Relaxed structures from a DFT study of gaseous GeBr2I; name: dibromoiodogermyl radical

They can include metastable forms and fragments. An ion may have rearranged or come apart. Learned potentials proposed many of the starting structures.

The neutral form of GeBr2I (2 Br, 1 Ge and 1 I atoms, doublet), relaxed in ωB97X-D3(BJ):
4
pbc="F F F"
Ge -0.482 -0.02 -0.364
Br 1.213 -1.218 -1.346
Br 0.211 2.164 -0.198
I -0.941 -0.926 1.908

The cation of GeBr2I (2 Br, 1 Ge and 1 I atoms, charge +1, singlet), relaxed in ωB97X-D3(BJ):
4
pbc="F F F"
Ge 0.013 0.011 -0.016
Br 1.386 -1.12 -1.303
Br -0.108 2.182 -0.328
I -1.291 -1.073 1.647

The anion of GeBr2I (2 Br, 1 Ge and 1 I atoms, charge -1, singlet), relaxed in ωB97X-D3(BJ):
4
pbc="F F F"
Ge -0.564 -0.182 -0.727
Br 1.726 -1.019 -0.789
Br -0.021 2.143 -0.227
I -1.141 -0.943 1.744
